Triclinic Cs2Ga2Br3Cl3 from first principles

Cs2Ga2Br3Cl3 was modelled from CsGaCl3 (P-1; itself a constructed crystal) by replacing 50% of the Cl by Br in an ordered pattern.

Method
PBEsol: plane-wave DFT (our DFT code), gave the structure
HSE06: hybrid DFT (our DFT code), at the PBEsol geometry
DD-RSH-CAM: dielectric-dependent hybrid DFT (VASP), at the PBEsol geometry

Computing times, on virtual CPUs of a shared AMD EPYC server
Method | k-points | One run
PBEsol (our DFT code) | 4×4×3 | 82 s on 1 CPU
HSE06 (our DFT code) | 3×2×2 | 81 s on 1 CPU
DD-RSH-CAM (VASP) | 3×2×2 | not given
One run is the wall time to compute the 10-atom cell from scratch, at fixed geometry with those k-points, plus any analysis of its bands, orbitals and charges, which differs between methods. One run of DD-RSH-CAM (VASP) leaves out the run for its permittivity.

The formation energy's elemental references include the Br2 molecule. DD-RSH-CAM is a range-separated dielectric-dependent hybrid on PBE, with full exact exchange at short range and a share 1/ε∞ at long range. Its range is here the published mean, and isn't fitted. By the cell's electronic permittivity in r2SCAN, 1/ε∞ is 36.1%.

Structure
The crystal is triclinic (P1). Its primitive cell in fractional coordinates:
a, b, c = 6.386, 7.265, 8.476 Å; α, β, γ = 69.47°, 97.33°, 89.88°
Cl 0.1649 0.719 0.1758
Cl 0.8349 0.2866 0.8192
Cl 0.2904 0.543 0.7917
Br 0.2571 0.1015 0.6554
Br 0.7467 0.9001 0.3468
Br 0.7016 0.4445 0.212
Ga 0.0795 0.3974 0.6435
Ga 0.9314 0.607 0.3609
Cs 0.207 0.1951 0.1894
Cs 0.7865 0.8058 0.8051

Properties
Property | Method and value
Band gap (eV) | PBEsol gives 3.34, HSE06 gives 4.54, DD-RSH-CAM gives 6.41
Formation energy (eV/atom) | PBEsol gives −1.469
Volume per atom (Å³) | PBEsol gives 36.48
Mean static permittivity | PBEsol gives 5.9
Bulk modulus (GPa) | PBEsol gives 8
Harmonic-mean electron mass (m_e) | PBEsol gives 0.918
Mean electronic permittivity | PBEsol gives 2.93
Shear modulus (GPa) | PBEsol gives 3

In PBEsol the gap is direct; the valence edge is mainly Br p and Cl p. VdW-DF3-opt1 in the program Quantum ESPRESSO has no result, as it relaxes the crystal to another structure. Local-orbital LDA in the program SIESTA has no result, as its relaxation didn't settle in 14 steps.

Stability
At 0 K, PBEsol finds no imaginary vibration at the zone centre.